Relaxed structures from a DFT study of interstitial C near the interface of SiO2 on the polar faces of 4H-SiC

They can include metastable forms and reference structures, such as a clean host or a free molecule. Learned potentials proposed many of the starting structures, and made any amorphous part.

A periodic cell (C92H8O63Si120), relaxed in r2SCAN:
283
Lattice="11.0972 0 0 -0.4268 11.089 0 -0.8096 0.6209 25.9901" pbc="T T T"
C 4.062 4.64 0.478
C 4.936 1.639 0.64
C 3.172 7.635 0.605
C 7.965 1.048 0.727
C 0.977 5.309 0.717
C 6.162 6.87 0.682
C 8.28 9.034 0.695
C 10.855 0.119 0.76
C 1.889 2.392 0.752
C 10.016 3.061 0.778
C 7.04 3.9 0.763
C 9.191 6.077 0.805
C 0.189 8.299 0.792
C 5.307 9.825 0.777
C 2.321 10.571 0.751
Si 3.631 2.908 1.222
Si 2.761 5.862 1.153
Si 6.602 2.185 1.336
Si 5.742 5.138 1.274
Si 7.859 7.328 1.341
Si 4.882 8.094 1.317
Si 1.903 8.829 1.331
Si 7.039 10.33 1.262
Si 1.464 0.672 1.372
Si 0.611 3.589 1.374
Si 8.744 4.329 1.381
Si -0.217 6.596 1.425
Si 9.989 9.508 1.37
Si 4.039 11.052 1.356
Si 9.639 1.374 1.487
C 2.767 5.859 3.112
C 6.609 2.168 3.225
C 3.635 2.915 3.152
C 5.742 5.127 3.18
C 7.89 7.333 3.225
C 4.893 8.086 3.204
C 1.921 8.82 3.221
C 7.049 10.327 3.183
C 4.049 11.052 3.234
C 1.482 0.685 3.252
C 9.616 1.405 3.322
C 0.632 3.626 3.253
C 8.75 4.373 3.254
C -0.205 6.587 3.279
C 10.014 9.535 3.251
Si 3.201 1.196 3.847
Si 5.326 3.405 3.832
Si 2.356 4.143 3.81
Si 7.453 5.61 3.846
Si 4.465 6.356 3.813
Si 1.514 7.088 3.841
Si 6.608 8.586 3.828
Si 6.188 0.447 3.851
Si 0.225 1.914 3.912
Si 8.314 2.651 3.883
Si 10.461 4.861 3.884
Si 9.598 7.819 3.881
Si 3.624 9.322 3.855
Si 0.635 10.042 3.87
Si 8.743 10.768 3.89
C 6.197 0.443 5.745
C 3.209 1.197 5.75
C 5.338 3.405 5.735
C 2.366 4.149 5.724
C 7.466 5.618 5.742
C 4.479 6.364 5.721
C 1.518 7.095 5.739
C 6.617 8.587 5.73
C 0.224 1.923 5.786
C 8.323 2.658 5.766
C 10.466 4.873 5.764
C 9.61 7.829 5.765
C 3.634 9.325 5.751
C 0.646 10.053 5.765
C 8.749 10.779 5.772
Si 1.506 0.695 6.392
Si 9.604 1.422 6.382
Si 6.613 2.165 6.373
Si 3.638 2.919 6.377
Si 0.664 3.655 6.378
Si 8.754 4.388 6.376
Si 5.756 5.134 6.359
Si 2.788 5.866 6.377
Si -0.19 6.601 6.367
Si 7.893 7.349 6.364
Si 4.912 8.089 6.364
Si 1.933 8.821 6.381
Si 10.036 9.556 6.392
Si 7.042 10.302 6.389
Si 4.065 11.051 6.379
C 5.763 5.142 8.246
C -0.176 6.611 8.245
C 7.902 7.359 8.245
C 1.509 0.707 8.279
C 9.61 1.425 8.255
C 6.619 2.164 8.258
C 3.647 2.921 8.277
C 0.676 3.664 8.26
C 8.768 4.395 8.259
C 2.792 5.87 8.278
C 4.924 8.091 8.26
C 1.94 8.827 8.272
C 10.043 9.567 8.276
C 7.048 10.311 8.281
C 4.072 11.055 8.274
Si 7.033 3.894 8.85
Si 7.909 0.951 8.914
Si 4.92 1.692 8.927
Si 1.945 2.438 8.918
Si 10.073 3.14 8.857
Si 4.072 4.643 8.921
Si 1.087 5.383 8.92
Si 9.21 6.15 8.851
Si 6.204 6.861 8.893
Si 3.227 7.594 8.908
Si 0.227 8.33 8.895
Si 8.33 9.077 8.902
Si 5.344 9.814 8.913
Si 2.365 10.562 8.894
Si -0.631 11.299 8.903
C 10.092 3.132 10.721
C 7.038 3.893 10.708
C 9.233 6.164 10.715
C 7.92 0.958 10.826
C 4.926 1.703 10.849
C 1.95 2.455 10.823
C 4.086 4.651 10.834
C 1.097 5.383 10.842
C 6.219 6.863 10.794
C 3.236 7.601 10.81
C 0.226 8.332 10.783
C 8.333 9.081 10.796
C 5.348 9.818 10.818
C 2.367 10.575 10.771
C -0.629 11.311 10.797
Si 8.788 4.399 11.133
Si 1.515 0.723 11.394
Si 5.819 5.133 11.416
Si 7.937 7.337 11.409
Si 1.931 8.844 11.366
Si 10.047 9.579 11.396
Si 7.059 10.315 11.439
Si 4.063 11.054 11.438
Si 9.629 1.461 11.462
Si 6.653 2.203 11.454
Si 3.643 2.943 11.501
Si 0.645 3.659 11.467
Si 2.811 5.883 11.47
Si -0.175 6.615 11.467
Si 4.946 8.087 11.461
C 8.813 4.397 12.859
C 1.521 0.736 13.249
C 1.921 8.872 13.196
C 5.874 5.122 13.31
C 7.969 7.311 13.309
C 10.05 9.6 13.265
C 7.061 10.314 13.327
C 4.07 11.061 13.336
C 6.675 2.215 13.39
C 0.609 3.663 13.416
C 2.848 5.892 13.377
C 4.961 8.082 13.411
C 9.631 1.488 13.451
C 3.627 2.965 13.471
C -0.144 6.61 13.461
Si 7.696 5.48 13.834
Si 0.653 10.11 13.83
Si 8.413 2.922 13.902
Si 10.268 4.843 13.91
Si 9.663 7.869 13.901
Si 3.597 9.323 13.89
Si 8.764 10.813 13.949
Si 6.208 0.463 13.951
Si 3.203 1.19 13.957
Si 0.275 1.916 14.015
Si 5.399 3.441 13.976
Si 4.594 6.317 13.977
Si 1.646 7.203 14.011
Si 6.701 8.562 13.962
Si 2.281 4.234 14.053
C 8.772 4.435 15.185
O 9.569 8.013 15.532
O 3.16 9.138 15.467
O 0.61 10.301 15.474
O 6.022 0.397 15.558
O 2.989 1.044 15.588
O 5.561 3.597 15.611
O 4.704 6.084 15.619
O 6.992 8.582 15.6
O 8.73 10.549 15.584
O 0.496 1.718 15.684
O 1.947 4.507 15.668
C 2.192 8.029 15.721
H 1.234 8.526 15.925
Si 1.57 0.554 16.23
Si 8.473 9.043 16.16
H 8.74 4.462 16.271
Si 5.107 4.818 16.572
Si 6.112 0.622 17.142
H 10.404 1.816 17.106
Si 2.275 4.748 17.243
O 7.401 1.571 17.364
O 3.817 4.303 17.412
Si 2.671 7.74 17.475
O 4.82 1.424 17.723
O 6.149 5.195 17.743
O 8.666 8.952 17.736
O 2.129 6.252 17.806
O 4.255 7.95 17.804
O 5.784 10.228 17.811
O 1.295 11.338 17.811
O 9.998 1.522 17.934
O 1.387 3.878 18.269
Si 8.557 2.069 18.374
O 1.836 8.808 18.379
O 8.597 3.706 18.457
Si 5.349 8.862 18.583
O 8.863 6.438 18.721
O 6.64 7.939 18.933
Si 8.263 7.941 18.934
Si 1.383 10.22 19.023
Si 4.567 2.044 19.201
Si 5.828 4.9 19.341
O 3.015 2.327 19.538
O 5.464 3.334 19.506
Si 8.651 4.992 19.454
O -0.085 10.11 19.68
O 8.166 1.389 19.787
Si 1.805 3.355 19.756
H 4.768 5.761 19.859
O 4.701 9.294 19.995
O 5.079 0.894 20.203
O 7.203 5.121 20.175
O 2.443 10.583 20.222
O 8.894 8.587 20.272
O 0.474 2.692 20.396
O 9.826 4.728 20.53
Si 4.016 10.58 20.673
O 2.288 4.519 20.818
Si 9.968 9.668 20.83
Si 8.585 1.126 21.314
Si -0.588 3.494 21.342
O 9.154 10.94 21.409
O 1.039 6.647 21.726
O 9.372 2.461 21.807
O -0.283 8.966 22.022
Si 1.589 5.175 22.14
O 7.244 0.891 22.197
O 4.48 10.54 22.229
O 0.32 4.196 22.514
Si 0.194 7.606 22.723
Si 5.55 11.446 23.062
O 9.968 6.772 23.187
O 2.52 5.419 23.451
O 5.138 1.493 23.809
O 1.165 7.919 23.992
O 8.82 4.468 24.101
O 4.173 3.695 24.226
O 9.78 2.047 24.332
O 5.058 6.006 24.276
O 3.941 8.207 24.254
O 6.688 8.239 24.269
O 2.381 10.138 24.324
O 8.693 10.396 24.331
O 6.134 10.631 24.316
O -0.01 11.228 24.329
O 2.58 1.623 24.378
Si 9.595 5.875 24.468
Si 3.675 5.163 24.57
Si 4.058 2.201 24.748
Si 2.442 8.578 24.742
Si 5.318 7.521 24.802
Si 7.312 9.669 24.833
Si 1.488 11.335 24.9
Si 9.629 11.633 24.887
Si 8.795 3.13 25.043
O 7.439 2.148 25.314
O -0.083 5.672 25.276
O 8.566 6.78 25.348
H 0.996 3.025 25.648
H 6.263 4.507 25.659
H -0.64 8.874 25.686
H 4.465 10.462 25.675

A periodic cell (C92H8O63Si120, charge +1, net moment 1 μB), relaxed in r2SCAN:
283
Lattice="11.0972 0 0 -0.4268 11.089 0 -0.8096 0.6209 25.9901" pbc="T T T"
C 4.057 4.646 0.481
C 4.926 1.648 0.65
C 3.171 7.636 0.609
C 7.961 1.049 0.725
C 0.974 5.311 0.716
C 6.16 6.872 0.683
C 8.28 9.032 0.699
C 2.318 10.571 0.75
C 10.852 0.12 0.759
C 1.885 2.393 0.751
C 10.014 3.061 0.777
C 7.035 3.9 0.761
C 9.187 6.076 0.804
C 0.187 8.299 0.792
C 5.303 9.828 0.776
Si 3.624 2.914 1.224
Si 2.756 5.865 1.152
Si 6.598 2.186 1.333
Si 5.738 5.14 1.27
Si 7.856 7.328 1.34
Si 4.88 8.095 1.315
Si 1.899 8.829 1.328
Si 7.036 10.33 1.256
Si 1.461 0.673 1.368
Si 0.606 3.59 1.371
Si 8.74 4.328 1.376
Si -0.221 6.596 1.421
Si 9.987 9.508 1.367
Si 4.034 11.054 1.354
Si 9.635 1.375 1.484
C 2.76 5.858 3.112
C 6.604 2.166 3.224
C 3.627 2.915 3.154
C 5.737 5.125 3.179
C 7.885 7.331 3.225
C 4.888 8.085 3.204
C 1.915 8.819 3.22
C 7.044 10.325 3.181
C 4.043 11.05 3.234
C 1.477 0.683 3.251
C 9.611 1.403 3.321
C 0.627 3.624 3.252
C 8.744 4.371 3.252
C -0.211 6.586 3.278
C 10.01 9.534 3.251
Si 6.183 0.445 3.845
Si 3.195 1.195 3.841
Si 5.32 3.403 3.826
Si 2.349 4.142 3.806
Si 7.447 5.608 3.84
Si 4.46 6.354 3.806
Si 1.508 7.086 3.835
Si 6.603 8.585 3.821
Si 3.618 9.321 3.849
Si 0.22 1.911 3.906
Si 8.309 2.649 3.876
Si 10.454 4.859 3.877
Si 9.593 7.818 3.874
Si 0.63 10.041 3.865
Si 8.737 10.766 3.884
C 6.189 0.438 5.743
C 3.201 1.193 5.748
C 5.331 3.4 5.733
C 2.358 4.145 5.723
C 7.459 5.613 5.739
C 4.472 6.36 5.718
C 1.511 7.091 5.737
C 6.61 8.583 5.727
C 3.626 9.322 5.749
C 0.217 1.918 5.785
C 8.315 2.653 5.763
C 10.459 4.868 5.762
C 9.603 7.825 5.762
C 0.639 10.049 5.764
C 8.742 10.775 5.769
Si 5.749 5.129 6.348
Si 1.499 0.69 6.385
Si 9.597 1.416 6.374
Si 6.606 2.16 6.364
Si 3.63 2.914 6.368
Si 0.656 3.649 6.368
Si 8.746 4.382 6.365
Si 2.781 5.862 6.365
Si -0.198 6.597 6.357
Si 7.885 7.345 6.352
Si 4.905 8.084 6.353
Si 1.926 8.817 6.37
Si 10.029 9.552 6.383
Si 7.035 10.298 6.38
Si 4.057 11.047 6.37
C 5.754 5.134 8.241
C -0.186 6.605 8.242
C 7.892 7.353 8.237
C 1.501 0.698 8.279
C 9.601 1.417 8.253
C 6.61 2.156 8.254
C 3.637 2.914 8.274
C 0.667 3.654 8.255
C 8.758 4.385 8.254
C 2.784 5.863 8.274
C 4.915 8.085 8.255
C 1.931 8.821 8.269
C 10.035 9.56 8.274
C 7.041 10.305 8.277
C 4.062 11.049 8.273
Si 10.063 3.131 8.848
Si 7.022 3.885 8.84
Si 9.195 6.139 8.83
Si 7.9 0.944 8.906
Si 4.912 1.686 8.916
Si 1.936 2.429 8.909
Si 4.063 4.633 8.906
Si 1.077 5.371 8.9
Si 6.195 6.852 8.878
Si 3.218 7.588 8.891
Si 0.219 8.325 8.88
Si 8.321 9.07 8.891
Si 5.337 9.808 8.9
Si 2.356 10.554 8.885
Si -0.64 11.293 8.895
C 10.081 3.121 10.717
C 7.023 3.882 10.702
C 9.21 6.15 10.698
C 7.908 0.951 10.826
C 4.916 1.697 10.845
C 1.939 2.443 10.823
C 4.077 4.637 10.83
C 1.084 5.369 10.829
C 6.208 6.851 10.783
C 3.227 7.592 10.805
C 0.219 8.324 10.781
C 8.323 9.072 10.792
C 5.34 9.81 10.81
C 2.358 10.564 10.777
C -0.639 11.302 10.794
Si 8.771 4.382 11.121
Si 1.927 8.837 11.349
Si 1.501 0.712 11.39
Si 5.81 5.123 11.406
Si 2.802 5.867 11.427
Si -0.205 6.598 11.403
Si 7.921 7.329 11.394
Si 4.945 8.077 11.435
Si 10.034 9.573 11.385
Si 7.051 10.308 11.432
Si 4.061 11.051 11.422
Si 9.617 1.451 11.456
Si 6.641 2.194 11.451
Si 3.632 2.93 11.496
Si 0.631 3.642 11.458
C 8.791 4.378 12.849
C 1.918 8.85 13.232
C 1.511 0.716 13.25
C 5.855 5.115 13.303
C 7.953 7.297 13.296
C 10.04 9.587 13.259
C 7.051 10.305 13.325
C 4.066 11.055 13.324
C 6.658 2.207 13.396
C 0.595 3.644 13.417
C 2.832 5.871 13.371
C -0.195 6.581 13.412
C 4.959 8.071 13.386
C 9.618 1.475 13.453
C 3.613 2.952 13.477
Si 7.681 5.467 13.827
Si 1.551 7.129 13.762
Si 3.633 9.321 13.835
Si 0.628 10.103 13.836
Si 8.395 2.907 13.901
Si 10.242 4.807 13.898
Si 9.634 7.862 13.884
Si 8.751 10.803 13.948
Si 6.205 0.456 13.96
Si 3.192 1.175 13.958
Si 0.261 1.893 14.019
Si 5.384 3.437 13.985
Si 4.591 6.318 13.968
Si 6.7 8.554 13.957
Si 2.262 4.203 14.06
C 8.758 4.429 15.179
O 9.568 7.99 15.515
O 3.378 9.152 15.484
O 0.648 10.242 15.484
O 6.021 0.383 15.567
O 2.991 0.999 15.588
O 5.538 3.624 15.616
O 4.691 6.119 15.609
O 6.994 8.565 15.592
O 8.736 10.528 15.579
O 0.495 1.671 15.684
O 1.939 4.505 15.666
H 1.437 8.411 15.654
C 2.481 8.281 15.958
Si 1.573 0.519 16.244
Si 8.475 9.022 16.159
H 8.733 4.46 16.265
Si 5.105 4.858 16.575
H 10.409 1.822 17.128
Si 6.126 0.616 17.156
Si 2.264 4.783 17.237
O 7.417 1.564 17.365
O 3.81 4.37 17.419
O 4.831 1.414 17.732
O 6.156 5.25 17.729
O 2.092 6.312 17.732
Si 2.716 7.795 17.699
O 8.684 8.94 17.73
O 5.801 10.221 17.831
O 1.323 11.295 17.817
O 10.007 1.516 17.952
O 4.292 7.937 18.011
O 1.383 3.932 18.277
Si 8.565 2.07 18.389
O 8.607 3.707 18.451
O 1.81 8.792 18.585
O 8.895 6.44 18.714
Si 5.413 8.9 18.698
Si 8.317 7.945 18.956
O 6.696 7.97 19.018
Si 1.387 10.271 19.114
Si 4.583 2.076 19.197
Si 5.851 4.936 19.333
Si 8.677 4.995 19.449
O 3.027 2.368 19.502
O 5.483 3.371 19.456
O 8.166 1.397 19.801
Si 1.819 3.391 19.758
O -0.079 10.225 19.757
H 4.794 5.789 19.869
O 4.769 9.38 20.088
O 5.099 0.965 20.236
O 7.227 5.138 20.164
O 8.973 8.59 20.274
O 2.474 10.656 20.269
O 0.501 2.707 20.396
O 9.852 4.734 20.52
Si 4.043 10.66 20.734
O 2.302 4.557 20.812
Si 9.98 9.705 20.882
Si 8.581 1.151 21.337
Si -0.564 3.507 21.345
O 9.116 10.942 21.452
O 1.034 6.673 21.721
O 9.394 2.477 21.803
Si 1.598 5.207 22.139
O -0.266 8.997 22.062
O 7.245 0.948 22.227
O 4.47 10.622 22.289
O 0.34 4.213 22.512
Si 0.194 7.617 22.739
Si 5.569 11.499 23.112
O 9.965 6.779 23.187
O 2.526 5.465 23.446
O 5.176 1.542 23.872
O 1.162 7.909 24.011
O 8.822 4.468 24.098
O 4.127 3.706 24.221
O 9.781 2.046 24.327
O 5.063 6.006 24.283
O 3.94 8.205 24.255
O 6.685 8.247 24.266
O 2.376 10.131 24.322
O 8.701 10.387 24.334
O 6.15 10.646 24.338
O -0.009 11.232 24.326
O 2.588 1.613 24.373
Si 9.591 5.878 24.467
Si 3.667 5.181 24.572
Si 2.442 8.574 24.747
Si 4.045 2.219 24.766
Si 5.32 7.523 24.802
Si 7.32 9.668 24.839
Si 1.488 11.331 24.897
Si 9.631 11.633 24.886
Si 8.798 3.13 25.041
O 7.448 2.146 25.316
O -0.088 5.671 25.276
O 8.56 6.78 25.346
H 0.994 3.027 25.646
H 6.259 4.507 25.656
H -0.643 8.875 25.686
H 4.458 10.462 25.674

A periodic cell (C92H8O63Si120, charge -2), relaxed in r2SCAN:
283
Lattice="11.0972 0 0 -0.4268 11.089 0 -0.8096 0.6209 25.9901" pbc="T T T"
C 4.052 4.652 0.486
C 4.928 1.648 0.635
C 3.157 7.647 0.611
C 7.95 1.064 0.731
C 0.962 5.323 0.72
C 6.147 6.885 0.688
C 8.267 9.049 0.699
C 10.841 0.134 0.761
C 1.876 2.406 0.75
C 10.001 3.076 0.779
C 7.025 3.915 0.768
C 9.176 6.092 0.804
C 0.174 8.314 0.792
C 5.291 9.838 0.778
C 2.307 10.586 0.75
Si 3.619 2.918 1.225
Si 2.746 5.874 1.161
Si 6.588 2.2 1.345
Si 5.728 5.153 1.287
Si 7.844 7.344 1.348
Si 4.866 8.108 1.325
Si 1.887 8.843 1.336
Si 7.022 10.345 1.268
Si 1.45 0.687 1.377
Si 0.596 3.603 1.38
Si 8.728 4.345 1.387
Si -0.233 6.61 1.429
Si 9.974 9.523 1.377
Si 4.025 11.066 1.361
Si 9.623 1.39 1.492
C 3.615 2.929 3.15
C 2.746 5.874 3.113
C 6.588 2.185 3.226
C 5.722 5.143 3.184
C 7.869 7.35 3.226
C 4.871 8.102 3.205
C 1.9 8.836 3.22
C 7.028 10.344 3.182
C 4.029 11.068 3.234
C 1.462 0.701 3.252
C 9.596 1.42 3.321
C 0.612 3.641 3.253
C 8.73 4.39 3.254
C -0.226 6.604 3.278
C 9.995 9.552 3.252
Si 5.304 3.421 3.842
Si 2.335 4.159 3.819
Si 4.443 6.373 3.824
Si 1.493 7.104 3.85
Si 6.585 8.603 3.836
Si 6.166 0.464 3.86
Si 3.18 1.213 3.856
Si 0.205 1.93 3.92
Si 8.293 2.667 3.889
Si 10.44 4.878 3.892
Si 7.432 5.627 3.856
Si 9.577 7.836 3.889
Si 3.602 9.339 3.864
Si 0.615 10.059 3.88
Si 8.721 10.784 3.898
C 6.17 0.461 5.745
C 5.31 3.423 5.735
C 2.339 4.168 5.724
C 7.439 5.636 5.74
C 4.451 6.382 5.722
C 1.492 7.113 5.738
C 6.588 8.606 5.728
C 3.183 1.217 5.751
C 0.199 1.941 5.786
C 8.297 2.675 5.761
C 10.44 4.891 5.763
C 9.583 7.847 5.764
C 3.607 9.344 5.75
C 0.621 10.07 5.766
C 8.723 10.797 5.77
Si 1.48 0.713 6.406
Si 9.578 1.44 6.392
Si 6.587 2.184 6.382
Si 3.61 2.94 6.392
Si 0.637 3.674 6.391
Si 8.726 4.404 6.383
Si 5.727 5.153 6.372
Si 2.761 5.886 6.393
Si -0.216 6.619 6.38
Si 7.863 7.369 6.371
Si 4.883 8.107 6.38
Si 1.908 8.838 6.395
Si 10.01 9.575 6.402
Si 7.015 10.321 6.398
Si 4.037 11.069 6.391
C 8.732 4.41 8.249
C 5.727 5.162 8.244
C -0.208 6.631 8.244
C 7.864 7.382 8.235
C 1.479 0.725 8.282
C 9.58 1.446 8.255
C 6.589 2.186 8.253
C 3.613 2.946 8.279
C 0.644 3.683 8.26
C 2.76 5.891 8.281
C 4.888 8.11 8.263
C 1.911 8.845 8.272
C 10.012 9.588 8.273
C 7.018 10.332 8.277
C 4.039 11.074 8.273
Si 9.168 6.168 8.845
Si -0.235 0.231 8.915
Si 7.878 0.973 8.923
Si 4.888 1.715 8.931
Si 1.911 2.458 8.936
Si 10.04 3.163 8.871
Si 6.994 3.919 8.865
Si 4.037 4.669 8.95
Si 1.057 5.402 8.942
Si 6.167 6.877 8.909
Si 3.19 7.612 8.94
Si 0.199 8.352 8.909
Si 8.299 9.097 8.91
Si 5.312 9.833 8.925
Si 2.333 10.576 8.914
C 10.054 3.157 10.725
C 6.987 3.924 10.71
C 9.175 6.183 10.68
C 7.887 0.983 10.821
C 4.894 1.731 10.827
C 1.911 2.473 10.829
C 4.04 4.681 10.847
C 1.057 5.405 10.841
C 6.175 6.881 10.789
C 3.195 7.618 10.832
C 0.192 8.358 10.775
C 8.3 9.103 10.791
C 5.315 9.838 10.811
C 2.332 10.586 10.783
C -0.664 11.336 10.797
Si 8.737 4.428 11.135
Si 1.481 0.737 11.413
Si 7.888 7.354 11.408
Si 1.888 8.847 11.43
Si 10.018 9.6 11.403
Si 7.024 10.337 11.442
Si 4.035 11.088 11.427
Si 9.594 1.487 11.473
Si 6.617 2.234 11.457
Si 3.612 2.97 11.504
Si 0.609 3.689 11.493
Si 5.76 5.17 11.492
Si 2.764 5.907 11.544
Si -0.24 6.636 11.454
Si 4.912 8.096 11.486
C 8.76 4.426 12.855
C 1.483 0.748 13.264
C -0.252 6.64 13.318
C 7.902 7.344 13.291
C 1.883 8.883 13.258
C 10.02 9.627 13.263
C 7.034 10.347 13.322
C 4.05 11.126 13.299
C 6.641 2.245 13.375
C 3.598 2.979 13.436
C 0.57 3.686 13.448
C 5.79 5.185 13.362
C 2.756 5.895 13.425
C 4.932 8.149 13.375
C 9.595 1.515 13.452
Si 7.605 5.508 13.824
Si 9.617 7.867 13.837
Si 6.182 0.503 13.937
Si 3.18 1.224 13.933
Si 8.371 2.963 13.895
Si 10.221 4.915 13.885
Si 6.652 8.59 13.947
Si 3.6 9.396 13.856
Si 0.642 10.094 13.852
Si 8.738 10.834 13.939
Si 0.24 1.929 14.025
Si 5.361 3.494 13.962
Si 2.274 4.234 14.056
Si 4.319 6.586 14.314
Si 1.58 7.175 14.251
C 8.725 4.482 15.17
H 0.904 6.477 15.424
C 3.026 7.797 15.469
O 9.543 8 15.474
O 3.489 9.255 15.466
O 0.681 10.216 15.503
O 6.031 0.42 15.554
O 2.989 1.06 15.568
O 5.522 3.467 15.614
O 6.978 8.614 15.589
O 8.729 10.559 15.577
O 0.462 1.646 15.689
O 2.151 4.271 15.711
O 4.994 6.012 15.758
Si 8.479 9.037 16.117
Si 1.591 0.514 16.203
H 8.703 4.509 16.256
Si 5.234 4.694 16.626
Si 6.157 0.623 17.131
H 10.436 1.638 17.102
Si 2.405 4.724 17.239
O 7.444 1.587 17.346
Si 2.865 7.73 17.262
O 3.941 4.285 17.539
O 2.258 6.267 17.659
O 8.738 8.926 17.694
O 4.884 1.419 17.771
O 6.328 4.973 17.79
O 5.875 10.243 17.834
O 1.335 11.359 17.799
O 4.345 7.966 17.934
O 10.034 1.409 17.956
O 1.895 8.806 18.064
O 1.481 3.929 18.314
Si 8.614 2.023 18.362
O 8.738 3.649 18.477
Si 5.48 8.86 18.609
O 8.957 6.387 18.701
O 6.755 7.896 18.909
Si 8.369 7.899 18.881
Si 1.485 10.13 18.88
Si 4.619 2.023 19.249
Si 5.934 4.824 19.378
Si 8.747 4.952 19.445
O 3.063 2.294 19.584
O 0.053 9.998 19.636
O 5.51 3.291 19.655
O 8.17 1.363 19.777
Si 1.873 3.349 19.77
H 4.911 5.756 19.845
O 4.962 9.294 20.083
O 2.579 10.411 20.089
O 7.317 5.056 20.205
O 9.004 8.534 20.228
O 5.116 0.868 20.254
O 0.54 2.671 20.403
O 9.911 4.712 20.547
Si 4.106 10.517 20.66
Si 10.064 9.632 20.765
O 2.342 4.493 20.871
Si 8.63 1.078 21.282
Si -0.535 3.455 21.34
O 9.231 10.91 21.324
O 1.045 6.614 21.743
O 9.422 2.411 21.787
O -0.236 8.96 22.018
O 7.301 0.824 22.197
Si 1.605 5.146 22.163
O 4.478 10.52 22.253
O 0.35 4.151 22.54
Si 0.205 7.593 22.72
Si 5.563 11.442 23.045
O 9.964 6.779 23.186
O 2.514 5.42 23.486
O 5.156 1.515 23.775
O 1.162 7.903 24.002
O 8.802 4.482 24.102
O 4.189 3.706 24.238
O 9.758 2.063 24.337
O 5.054 6.021 24.287
O 3.929 8.219 24.263
O 6.673 8.26 24.274
O 2.352 10.137 24.325
O 8.686 10.409 24.333
O 6.126 10.657 24.336
O -0.019 11.264 24.329
O 2.598 1.622 24.369
Si 9.581 5.889 24.467
Si 3.677 5.169 24.589
Si 4.077 2.203 24.736
Si 2.427 8.581 24.75
Si 5.307 7.537 24.811
Si 7.302 9.688 24.841
Si 1.481 11.349 24.9
Si 9.617 11.652 24.892
Si 8.776 3.147 25.048
O 7.417 2.172 25.317
O -0.101 5.682 25.279
O 8.551 6.794 25.345
H 0.981 3.04 25.646
H 6.247 4.522 25.664
H -0.658 8.89 25.687
H 4.448 10.473 25.677
